Relaxed structures from a DFT study of Ta(NtBu)(NEt2)3 adsorbed on bare Ge(100), with buckled dimers (p(2×2))

They can include metastable forms and reference structures, such as a clean host or a free molecule. Learned potentials proposed many of the starting structures, and made any amorphous part.

A slab (C16Ge112H71N4Ta), relaxed in r2SCAN+rVV10 with the first 64 atoms held:
204
Lattice="15.9997 0 0 0 15.9997 0 0 0 34" pbc="T T F"
H 0.804 2.013 5
H 3.196 1.987 5
H 4.804 1.987 5
H 7.196 2.013 5
H 8.804 2.013 5
H 11.196 1.987 5
H 12.804 1.987 5
H 15.196 2.013 5
H 0.8 6.009 5.007
H 3.2 5.991 5.007
H 4.8 5.991 5.007
H 7.199 6.009 5.007
H 8.8 6.009 5.007
H 11.199 5.991 5.007
H 12.8 5.991 5.007
H 15.199 6.009 5.007
H 0.804 10.013 5
H 3.196 9.987 5
H 4.804 9.987 5
H 7.196 10.013 5
H 8.804 10.013 5
H 11.196 9.987 5
H 12.804 9.987 5
H 15.196 10.013 5
H 0.8 14.009 5.007
H 3.2 13.991 5.007
H 4.8 13.991 5.007
H 7.199 14.009 5.007
H 8.8 14.009 5.007
H 11.199 13.991 5.007
H 12.8 13.991 5.007
H 15.199 14.009 5.007
Ge 2 2 5.938
Ge 6 2 5.938
Ge 10 2 5.938
Ge 14 2 5.938
Ge 2 6 5.938
Ge 6 6 5.938
Ge 10 6 5.938
Ge 14 6 5.938
Ge 2 10 5.938
Ge 6 10 5.938
Ge 10 10 5.938
Ge 14 10 5.938
Ge 2 14 5.938
Ge 6 14 5.938
Ge 10 14 5.938
Ge 14 14 5.938
Ge 2 0 7.353
Ge 6 0 7.353
Ge 10 0 7.353
Ge 14 0 7.353
Ge 2 4 7.353
Ge 6 4 7.353
Ge 10 4 7.353
Ge 14 4 7.353
Ge 2 8 7.353
Ge 6 8 7.353
Ge 10 8 7.353
Ge 14 8 7.353
Ge 2 12 7.353
Ge 6 12 7.353
Ge 10 12 7.353
Ge 14 12 7.353
Ge 8.002 0.027 8.752
Ge 11.997 0.044 8.771
Ge 3.999 0.063 8.759
Ge -0.002 3.931 8.759
Ge 7.999 3.934 8.762
Ge 4.002 3.984 8.764
Ge 12.001 3.972 8.765
Ge 8.001 8.023 8.762
Ge 15.997 8.014 8.769
Ge 3.997 8.062 8.754
Ge 12.001 8.072 8.763
Ge 0 11.933 8.762
Ge 4.001 11.99 8.753
Ge 8.001 11.959 8.759
Ge 12.002 11.998 8.77
Ge 0.005 15.994 8.767
Ge 0 5.961 10.083
Ge 4 6.034 10.077
Ge 8.002 5.972 10.072
Ge 12.017 6.027 10.063
Ge 4.016 14.027 10.076
Ge 8.051 13.997 10.075
Ge 12.018 14.026 10.121
Ge 15.986 13.951 10.101
Ge 3.979 10.032 10.249
Ge 3.996 2.026 10.272
Ge 8.011 1.969 10.274
Ge 11.992 2.013 10.276
Ge 15.985 1.963 10.256
Ge 8.023 9.993 10.258
Ge 12.014 10.037 10.271
Ge 15.97 9.972 10.277
Ge 10.014 5.985 11.436
Ge 6.04 14.064 11.412
Ge 2.005 6 11.47
Ge 6.002 6.015 11.462
Ge 14.002 5.994 11.479
Ge 14.013 13.943 11.523
Ge 2.02 13.996 11.462
Ge 10.01 13.996 11.501
Ge 1.982 2.004 11.714
Ge 6.003 2.006 11.729
Ge 13.995 1.965 11.73
Ge 1.983 9.993 11.717
Ge 5.995 9.988 11.675
Ge 10.01 10.038 11.733
Ge 9.998 1.948 11.76
Ge 13.991 10.055 11.775
Ge 5.943 12.127 12.925
Ge 9.864 4.085 13.04
Ge 10.15 7.904 13.001
Ge 2.05 15.91 13.03
Ge 5.845 15.894 13.039
Ge 1.853 4.082 13.067
Ge 6.108 4.104 13.055
Ge 14.117 4.062 13.057
Ge 2.105 7.912 13.062
Ge 5.853 7.937 13.062
Ge 13.854 7.929 13.056
Ge 1.763 12.059 13.074
Ge 10.225 12.137 13.08
Ge 13.925 12.126 13.148
Ge 10.213 15.83 13.105
Ge 13.817 15.891 13.083
Ge 11.994 4.968 13.848
Ge 8.004 7.048 13.787
Ge 3.849 13.038 13.818
Ge 15.934 14.98 13.835
Ge 3.977 4.989 13.857
Ge 15.97 7.013 13.851
Ge 8.002 12.695 14.167
Ge 7.99 15.364 14.196
Ge 7.987 4.695 14.627
Ge 15.903 12.609 14.649
Ge 3.936 15.419 14.597
Ge 15.98 4.622 14.67
Ge 3.982 7.389 14.673
Ge 11.986 7.362 14.653
H 9.044 9.978 14.707
Ge 12.046 12.616 14.714
Ge 12.059 15.272 14.729
H 9.516 1.866 14.914
H 6.576 10.338 15.426
H 7.004 1.799 15.684
C 9.149 9.875 15.789
C 9.658 1.84 15.996
H 10.152 9.491 15.982
H 5.684 11.754 15.957
H 8.428 9.129 16.129
N 7.763 11.974 16.071
H 5.923 0.49 16.156
H 10.719 2.016 16.183
C 6.541 11.123 16.191
H 9.861 11.824 16.25
N 7.95 15.96 16.154
H 10.045 15.768 16.256
C 6.874 0.969 16.39
H 9.085 2.66 16.426
C 8.984 11.211 16.479
C 9.286 0.491 16.569
H 3.709 13.332 16.715
H 10.366 13.724 16.924
Ta 7.679 13.955 16.967
H 4.08 15.76 17.471
H 5.405 9.994 17.605
C 6.372 10.498 17.564
H 8.948 11.08 17.564
H 9.308 0.532 17.663
C 3.861 13.019 17.749
C 6.858 1.504 17.811
H 7.136 9.752 17.779
H 4.231 11.995 17.765
N 6.104 13.996 17.759
H 5.947 2.085 17.959
H 7.705 2.158 18.02
C 10.332 13.852 18.021
H 12.154 12.744 18.118
H 2.891 13.037 18.25
H 10.786 14.833 18.197
H 6.399 11.259 18.346
H 6.859 0.686 18.534
N 8.924 13.861 18.457
C 4.827 13.974 18.456
C 4.213 15.377 18.483
H 10.749 11.789 18.587
C 11.203 12.777 18.652
H 3.233 15.332 18.963
H 4.838 0.065 19.051
H 11.406 12.997 19.701
H 5.535 12.531 19.934
C 5.043 13.504 19.9
C 8.732 13.894 19.903
H 8.756 0.048 20.123
H 7.666 13.788 20.088
H 9.226 13.025 20.351
H 4.077 13.416 20.401
H 10.327 15.289 20.418
H 5.645 14.226 20.454
C 9.25 15.172 20.549
H 9.047 15.155 21.621

A slab (C16Ge112H71N4Ta), relaxed in r2SCAN+rVV10 with the first 64 atoms held:
204
Lattice="15.9997 0 0 0 15.9997 0 0 0 34" pbc="T T F"
H 0.804 2.013 5
H 3.196 1.987 5
H 4.804 1.987 5
H 7.196 2.013 5
H 8.804 2.013 5
H 11.196 1.987 5
H 12.804 1.987 5
H 15.196 2.013 5
H 0.8 6.009 5.007
H 3.2 5.991 5.007
H 4.8 5.991 5.007
H 7.199 6.009 5.007
H 8.8 6.009 5.007
H 11.199 5.991 5.007
H 12.8 5.991 5.007
H 15.199 6.009 5.007
H 0.804 10.013 5
H 3.196 9.987 5
H 4.804 9.987 5
H 7.196 10.013 5
H 8.804 10.013 5
H 11.196 9.987 5
H 12.804 9.987 5
H 15.196 10.013 5
H 0.8 14.009 5.007
H 3.2 13.991 5.007
H 4.8 13.991 5.007
H 7.199 14.009 5.007
H 8.8 14.009 5.007
H 11.199 13.991 5.007
H 12.8 13.991 5.007
H 15.199 14.009 5.007
Ge 2 2 5.938
Ge 6 2 5.938
Ge 10 2 5.938
Ge 14 2 5.938
Ge 2 6 5.938
Ge 6 6 5.938
Ge 10 6 5.938
Ge 14 6 5.938
Ge 2 10 5.938
Ge 6 10 5.938
Ge 10 10 5.938
Ge 14 10 5.938
Ge 2 14 5.938
Ge 6 14 5.938
Ge 10 14 5.938
Ge 14 14 5.938
Ge 2 0 7.353
Ge 6 0 7.353
Ge 10 0 7.353
Ge 14 0 7.353
Ge 2 4 7.353
Ge 6 4 7.353
Ge 10 4 7.353
Ge 14 4 7.353
Ge 2 8 7.353
Ge 6 8 7.353
Ge 10 8 7.353
Ge 14 8 7.353
Ge 2 12 7.353
Ge 6 12 7.353
Ge 10 12 7.353
Ge 14 12 7.353
Ge 4 0.049 8.761
Ge 8.002 0.005 8.761
Ge 15.997 0.005 8.76
Ge 12.001 0.07 8.757
Ge 8.003 3.94 8.757
Ge 15.997 3.938 8.756
Ge 4 3.988 8.765
Ge 12 3.988 8.764
Ge 0.002 8.018 8.765
Ge 7.997 8.02 8.768
Ge 4.001 8.069 8.765
Ge 12 8.061 8.758
Ge 0 11.941 8.766
Ge 8.001 11.94 8.767
Ge 3.999 11.982 8.764
Ge 12 11.988 8.761
Ge -0.001 5.968 10.077
Ge 3.999 6.035 10.084
Ge 7.998 5.969 10.081
Ge 11.999 6.032 10.084
Ge 0.016 13.971 10.094
Ge 3.999 14.021 10.088
Ge 7.987 13.969 10.096
Ge 12.001 14.039 10.073
Ge 8.013 1.97 10.248
Ge 15.99 1.968 10.249
Ge 4 2.019 10.256
Ge 12.001 2.03 10.269
Ge 0.015 9.974 10.275
Ge 4.002 10.029 10.28
Ge 7.981 9.977 10.282
Ge 11.998 10.024 10.258
Ge 1.995 5.995 11.471
Ge 6 5.999 11.477
Ge 9.997 5.997 11.471
Ge 14.002 5.994 11.472
Ge 5.99 13.947 11.475
Ge 2.009 13.954 11.479
Ge 10.005 14.004 11.461
Ge 13.998 13.998 11.46
Ge 1.988 1.999 11.699
Ge 6.015 2.004 11.695
Ge 10.002 1.996 11.728
Ge 14.002 1.994 11.729
Ge 9.998 9.987 11.716
Ge 13.998 9.985 11.712
Ge 2.007 10.023 11.753
Ge 5.99 10.025 11.769
Ge 9.897 12.079 13.035
Ge 14.122 12.07 13.036
Ge 2.037 15.91 13.022
Ge 5.973 15.905 12.999
Ge 1.859 4.072 13.051
Ge 6.139 4.072 13.057
Ge 9.87 4.082 13.066
Ge 14.13 4.08 13.067
Ge 2.121 7.913 13.062
Ge 5.858 7.914 13.075
Ge 10.118 7.908 13.067
Ge 13.868 7.908 13.067
Ge 1.974 12.111 13.093
Ge 6.041 12.12 13.111
Ge 10.158 15.911 13.072
Ge 13.856 15.906 13.07
Ge 3.997 4.942 13.83
Ge 15.956 14.949 13.831
Ge 8.055 14.964 13.83
Ge 11.999 4.982 13.851
Ge -0.001 7.01 13.858
Ge 7.985 7.013 13.862
Ge 12.011 12.974 13.851
Ge 4.013 15.08 14.282
Ge 4.001 12.644 14.42
Ge 0.009 12.566 14.605
Ge 8.021 12.592 14.605
Ge 0.003 4.612 14.679
Ge 7.998 4.614 14.68
Ge 3.981 7.315 14.658
Ge 11.994 7.371 14.675
Ge 12.007 15.366 14.689
H 5.387 1.617 15.124
H 2.918 1.633 15.17
H 3.139 10.178 15.734
H 5.249 9.431 16.053
N 4.025 15.298 16.141
C 5.462 1.35 16.182
H 6.323 0.689 16.302
C 3.004 1.585 16.259
H 6.277 10.855 16.265
H 1.948 11.317 16.322
H 3.174 2.604 16.616
H 1.495 15.291 16.568
C 4.174 0.685 16.685
H 2.05 1.246 16.662
H 5.651 2.273 16.736
C 2.728 10.624 16.655
C 5.779 10.036 16.792
H 6.394 13.35 16.773
H 1.188 9.161 16.963
H 0.176 14.224 16.998
Ta 3.807 13.433 17.112
H 6.548 9.403 17.243
N 3.749 11.407 17.359
C 1.042 14.759 17.405
C 2.081 9.518 17.482
H 2.742 8.66 17.613
H 8.444 14.357 17.569
C 4.835 10.568 17.865
H 0.195 11.728 17.855
C 6.527 13.444 17.869
N 2.024 13.775 17.875
H 7.148 15.526 17.855
H 15.891 0.474 17.988
C 7.535 14.549 18.142
C 4.231 0.656 18.214
H 6.955 12.479 18.168
H 4.409 9.723 18.419
H 1.779 9.88 18.467
N 5.206 13.633 18.455
C 0.558 15.748 18.459
H 3.423 0.054 18.63
H 5.175 0.241 18.56
H 4.141 1.672 18.605
H 5.403 11.149 18.588
H 15.367 13.025 18.716
C 0.186 12.307 18.78
H 1.381 0.297 18.917
C 1.532 12.982 19.017
H 2.286 12.226 19.239
H 7.809 14.585 19.198
H 15.993 15.256 19.253
H 15.968 11.63 19.608
H 1.464 13.633 19.898
C 5.119 13.884 19.883
H 4.075 14.111 20.115
H 5.69 14.789 20.13
H 6.628 12.453 20.529
H 4.968 11.85 20.626
C 5.598 12.731 20.757
H 5.559 13.026 21.808

A slab (C16Ge112H71N4Ta), relaxed in r2SCAN+rVV10 with the first 64 atoms held:
204
Lattice="15.9997 0 0 0 15.9997 0 0 0 34" pbc="T T F"
H 0.804 2.013 5
H 3.196 1.987 5
H 4.804 1.987 5
H 7.196 2.013 5
H 8.804 2.013 5
H 11.196 1.987 5
H 12.804 1.987 5
H 15.196 2.013 5
H 0.8 6.009 5.007
H 3.2 5.991 5.007
H 4.8 5.991 5.007
H 7.199 6.009 5.007
H 8.8 6.009 5.007
H 11.199 5.991 5.007
H 12.8 5.991 5.007
H 15.199 6.009 5.007
H 0.804 10.013 5
H 3.196 9.987 5
H 4.804 9.987 5
H 7.196 10.013 5
H 8.804 10.013 5
H 11.196 9.987 5
H 12.804 9.987 5
H 15.196 10.013 5
H 0.8 14.009 5.007
H 3.2 13.991 5.007
H 4.8 13.991 5.007
H 7.199 14.009 5.007
H 8.8 14.009 5.007
H 11.199 13.991 5.007
H 12.8 13.991 5.007
H 15.199 14.009 5.007
Ge 2 2 5.938
Ge 6 2 5.938
Ge 10 2 5.938
Ge 14 2 5.938
Ge 2 6 5.938
Ge 6 6 5.938
Ge 10 6 5.938
Ge 14 6 5.938
Ge 2 10 5.938
Ge 6 10 5.938
Ge 10 10 5.938
Ge 14 10 5.938
Ge 2 14 5.938
Ge 6 14 5.938
Ge 10 14 5.938
Ge 14 14 5.938
Ge 2 0 7.353
Ge 6 0 7.353
Ge 10 0 7.353
Ge 14 0 7.353
Ge 2 4 7.353
Ge 6 4 7.353
Ge 10 4 7.353
Ge 14 4 7.353
Ge 2 8 7.353
Ge 6 8 7.353
Ge 10 8 7.353
Ge 14 8 7.353
Ge 2 12 7.353
Ge 6 12 7.353
Ge 10 12 7.353
Ge 14 12 7.353
Ge 0.001 0.009 8.762
Ge 7.998 0.007 8.759
Ge 12.003 0.042 8.762
Ge 3.998 0.055 8.767
Ge 0 3.929 8.767
Ge 8 3.936 8.759
Ge 3.997 3.975 8.772
Ge 12.002 3.984 8.768
Ge 0.003 8.026 8.755
Ge 7.999 8.021 8.759
Ge 4 8.06 8.76
Ge 11.998 8.078 8.754
Ge 8 11.941 8.761
Ge 4.002 11.988 8.759
Ge 12.002 11.994 8.763
Ge 15.997 11.953 8.767
Ge 0.011 5.976 10.061
Ge 3.999 6.027 10.084
Ge 7.992 5.972 10.069
Ge 11.998 6.044 10.065
Ge 3.994 14.024 10.092
Ge 8.012 13.972 10.087
Ge 12.027 14.026 10.106
Ge 15.986 13.985 10.101
Ge 0.004 1.957 10.279
Ge 3.982 2.014 10.288
Ge 7.989 1.964 10.261
Ge 12.009 2.009 10.264
Ge 4.002 10.027 10.256
Ge 8.01 9.974 10.266
Ge 11.997 10.035 10.264
Ge 15.991 9.978 10.259
Ge 9.992 6.017 11.449
Ge 14.011 6.031 11.433
Ge 1.996 5.998 11.472
Ge 6.001 5.991 11.471
Ge 10.013 13.933 11.457
Ge 14.011 13.949 11.511
Ge 1.994 13.997 11.467
Ge 6.006 13.973 11.464
Ge 5.995 1.989 11.734
Ge 10 2.008 11.709
Ge 13.999 1.993 11.747
Ge 2 10.01 11.702
Ge 6.003 9.993 11.713
Ge 9.997 10.044 11.734
Ge 13.998 10.058 11.718
Ge 1.984 1.96 11.777
Ge 9.853 4.107 13.041
Ge 14.102 4.133 13.018
Ge 2.13 7.93 13.046
Ge 10.115 7.938 13.04
Ge 13.857 7.957 13.019
Ge 1.845 12.08 13.041
Ge 10.012 15.881 13.009
Ge 1.837 4.087 13.073
Ge 6.111 4.08 13.07
Ge 5.87 7.911 13.057
Ge 6.138 12.063 13.066
Ge 10.03 12.116 13.089
Ge 14.008 12.103 13.097
Ge 2.093 15.825 13.086
Ge 5.86 15.89 13.055
Ge 14.02 15.865 13.087
Ge 11.975 5.067 13.788
Ge 15.981 7.08 13.822
Ge 3.993 12.941 13.818
Ge 3.975 4.984 13.853
Ge 8 7.022 13.854
Ge 7.941 14.912 13.852
Ge 11.994 14.929 14.194
H 12.005 1.965 14.254
Ge 0.022 15.013 14.26
Ge 15.945 4.707 14.642
Ge 11.995 7.425 14.643
Ge 12.018 12.418 14.58
Ge 8.054 12.541 14.624
Ge 15.963 12.48 14.645
Ge 4.014 15.312 14.638
Ge 7.994 4.624 14.671
Ge 3.992 7.375 14.662
H 2.056 1.52 15.047
H 15.597 1.717 15.28
C 12.217 2.045 15.319
H 13.295 1.865 15.424
H 12.04 3.076 15.632
H 10.327 1.135 15.745
C 1.612 1.77 16.009
C 11.353 1.112 16.137
C 0.167 1.311 16.125
H 1.615 2.858 16.101
H 9.882 14.904 16.141
N 11.827 15.704 16.135
N 15.902 15.832 16.176
H 1.899 15.22 16.516
H 11.134 13.82 16.727
H 2.253 1.362 16.789
C 10.779 14.85 16.773
H 13.252 11.526 16.927
Ta 13.851 15.582 16.932
H 15.764 1.762 17.033
H 0.664 14.053 16.959
C 0.922 15.113 17.003
H 15.004 11.637 17.123
H 11.306 1.456 17.174
H 13.844 2.476 17.248
C 14.056 11.591 17.661
N 13.867 14.036 17.754
C 10.411 15.222 18.196
H 9.923 0.195 18.268
C 13.726 2.242 18.307
H 14.044 10.692 18.282
C 1.014 15.575 18.446
H 1.286 0.628 18.532
N 13.729 0.778 18.487
H 12.743 2.639 18.588
H 11.716 12.635 18.605
C 13.877 12.818 18.554
H 9.711 14.476 18.576
H 14.83 4.023 18.771
H 11.289 15.217 18.841
H 15.798 2.555 18.903
H 15.993 12.943 19.021
H 1.785 14.993 18.955
H 0.074 15.421 18.976
C 14.81 2.979 19.086
C 12.549 12.693 19.307
C 15.042 12.874 19.549
C 13.664 0.395 19.904
H 12.556 11.777 19.901
H 13.562 15.314 19.936
H 12.383 13.534 19.982
H 15.049 11.96 20.144
H 11.564 0.873 20.213
H 14.631 2.955 20.161
H 14.958 13.723 20.23
H 14.619 0.64 20.387
C 12.529 1.039 20.692
H 12.663 2.113 20.821
H 12.494 0.592 21.687

A slab (C16Ge112H71N4Ta), relaxed in r2SCAN+rVV10 with the first 64 atoms held:
204
Lattice="15.9997 0 0 0 15.9997 0 0 0 34" pbc="T T F"
H 0.804 2.013 5
H 3.196 1.987 5
H 4.804 1.987 5
H 7.196 2.013 5
H 8.804 2.013 5
H 11.196 1.987 5
H 12.804 1.987 5
H 15.196 2.013 5
H 0.8 6.009 5.007
H 3.2 5.991 5.007
H 4.8 5.991 5.007
H 7.199 6.009 5.007
H 8.8 6.009 5.007
H 11.199 5.991 5.007
H 12.8 5.991 5.007
H 15.199 6.009 5.007
H 0.804 10.013 5
H 3.196 9.987 5
H 4.804 9.987 5
H 7.196 10.013 5
H 8.804 10.013 5
H 11.196 9.987 5
H 12.804 9.987 5
H 15.196 10.013 5
H 0.8 14.009 5.007
H 3.2 13.991 5.007
H 4.8 13.991 5.007
H 7.199 14.009 5.007
H 8.8 14.009 5.007
H 11.199 13.991 5.007
H 12.8 13.991 5.007
H 15.199 14.009 5.007
Ge 2 2 5.938
Ge 6 2 5.938
Ge 10 2 5.938
Ge 14 2 5.938
Ge 2 6 5.938
Ge 6 6 5.938
Ge 10 6 5.938
Ge 14 6 5.938
Ge 2 10 5.938
Ge 6 10 5.938
Ge 10 10 5.938
Ge 14 10 5.938
Ge 2 14 5.938
Ge 6 14 5.938
Ge 10 14 5.938
Ge 14 14 5.938
Ge 2 0 7.353
Ge 6 0 7.353
Ge 10 0 7.353
Ge 14 0 7.353
Ge 2 4 7.353
Ge 6 4 7.353
Ge 10 4 7.353
Ge 14 4 7.353
Ge 2 8 7.353
Ge 6 8 7.353
Ge 10 8 7.353
Ge 14 8 7.353
Ge 2 12 7.353
Ge 6 12 7.353
Ge 10 12 7.353
Ge 14 12 7.353
Ge 0 0.011 8.759
Ge 7.995 0.016 8.763
Ge 4 0.059 8.765
Ge 12.003 0.067 8.759
Ge -0.002 3.939 8.758
Ge 8 3.927 8.768
Ge 4.002 3.981 8.766
Ge 11.999 3.983 8.765
Ge 0.001 8.012 8.764
Ge 7.999 8.008 8.764
Ge 4 8.061 8.761
Ge 12.003 8.058 8.756
Ge -0.001 11.93 8.758
Ge 3.999 11.991 8.76
Ge 8 11.953 8.765
Ge 12.002 11.996 8.76
Ge 0 5.967 10.086
Ge 4.002 6.029 10.083
Ge 8 5.962 10.085
Ge 12 6.03 10.082
Ge 4.009 14.025 10.088
Ge 7.987 13.982 10.093
Ge 11.985 14.039 10.08
Ge 15.993 13.961 10.072
Ge 12.015 10.027 10.246
Ge 4.015 2.025 10.277
Ge 8 1.964 10.285
Ge 11.986 2.028 10.274
Ge 15.995 1.974 10.257
Ge 0.004 9.968 10.27
Ge 3.996 10.031 10.258
Ge 7.999 9.975 10.254
Ge 2.003 6.003 11.474
Ge 6 5.994 11.478
Ge 10.002 5.999 11.476
Ge 13.998 6.001 11.475
Ge 1.993 13.992 11.451
Ge 5.992 14.043 11.488
Ge 13.995 13.997 11.46
Ge 9.99 14.075 11.456
Ge 1.995 2.012 11.707
Ge 13.997 2.002 11.718
Ge 2.005 10.005 11.732
Ge 5.997 9.993 11.713
Ge 10.015 9.984 11.687
Ge 14.001 10 11.727
Ge 6.005 1.968 11.763
Ge 9.999 1.972 11.759
Ge 9.971 12.104 12.934
Ge 6.068 12.084 13.034
Ge 2.099 15.92 13.015
Ge 13.867 15.914 13.05
Ge 1.877 4.088 13.065
Ge 6.138 4.078 13.075
Ge 9.867 4.08 13.068
Ge 14.13 4.083 13.065
Ge 2.136 7.918 13.07
Ge 5.874 7.915 13.058
Ge 10.141 7.92 13.06
Ge 13.873 7.916 13.071
Ge 1.873 12.096 13.066
Ge 14.153 12.089 13.061
Ge 5.922 15.879 13.111
Ge 10.064 15.891 13.117
Ge 8.008 7.031 13.847
Ge 12.042 13.024 13.834
Ge 15.99 15.018 13.836
Ge 4.01 4.982 13.859
Ge 11.998 4.975 13.851
Ge 0.006 7.016 13.854
Ge 3.977 13.033 13.873
Ge 8.063 12.716 14.318
Ge 7.997 15.149 14.293
Ge 3.952 15.433 14.616
Ge 0.003 4.625 14.674
Ge 8.007 4.647 14.685
Ge 4.01 7.379 14.679
Ge 12.001 7.364 14.68
Ge 0.007 12.63 14.68
Ge 12.006 15.405 14.655
H 8.777 10 15.24
H 6.912 1.47 15.311
H 11.048 10.371 15.416
H 9.363 1.427 15.654
H 7.258 10.534 15.918
H 11.459 11.969 16.068
C 8.248 10.167 16.196
N 7.997 15.059 16.205
C 11.318 10.911 16.326
C 6.774 1.23 16.369
H 7.33 8.228 16.38
H 5.816 0.718 16.483
H 4.594 12.832 16.635
C 9.233 1.158 16.706
H 12.276 10.519 16.675
H 5.52 14.315 16.697
C 7.929 0.381 16.91
H 6.729 2.179 16.908
H 9.008 8.24 16.927
C 8.085 8.823 16.905
H 10.096 0.563 17.006
N 8.909 11.209 16.992
Ta 8.191 13.141 17.016
H 5.406 10.219 17.081
H 10.905 14.317 17.107
H 9.222 2.086 17.283
C 5.201 13.466 17.302
C 10.247 10.791 17.406
H 10.218 9.751 17.75
N 6.401 12.726 17.698
H 7.737 8.954 17.933
H 4.115 11.037 17.964
H 3.536 14.581 18.048
C 5.11 10.601 18.059
C 10.86 14.014 18.162
H 10.547 11.389 18.262
H 11.551 13.163 18.253
C 7.675 0.196 18.41
N 9.487 13.593 18.436
C 4.332 13.953 18.452
C 6.13 11.596 18.6
H 6.813 15.545 18.577
H 12.351 15.477 18.625
H 5.033 9.753 18.742
H 7.078 11.09 18.785
H 7.459 1.164 18.867
H 8.534 15.765 18.913
H 10.721 0.01 19.035
H 3.866 13.133 18.999
C 11.391 15.15 19.028
H 4.911 14.55 19.159
H 5.784 11.987 19.566
C 9.128 13.428 19.844
H 8.048 13.261 19.898
H 11.554 14.833 20.059
H 9.559 11.325 20.173
H 9.308 14.372 20.373
H 10.931 12.393 20.499
C 9.846 12.298 20.574
H 9.582 12.321 21.633
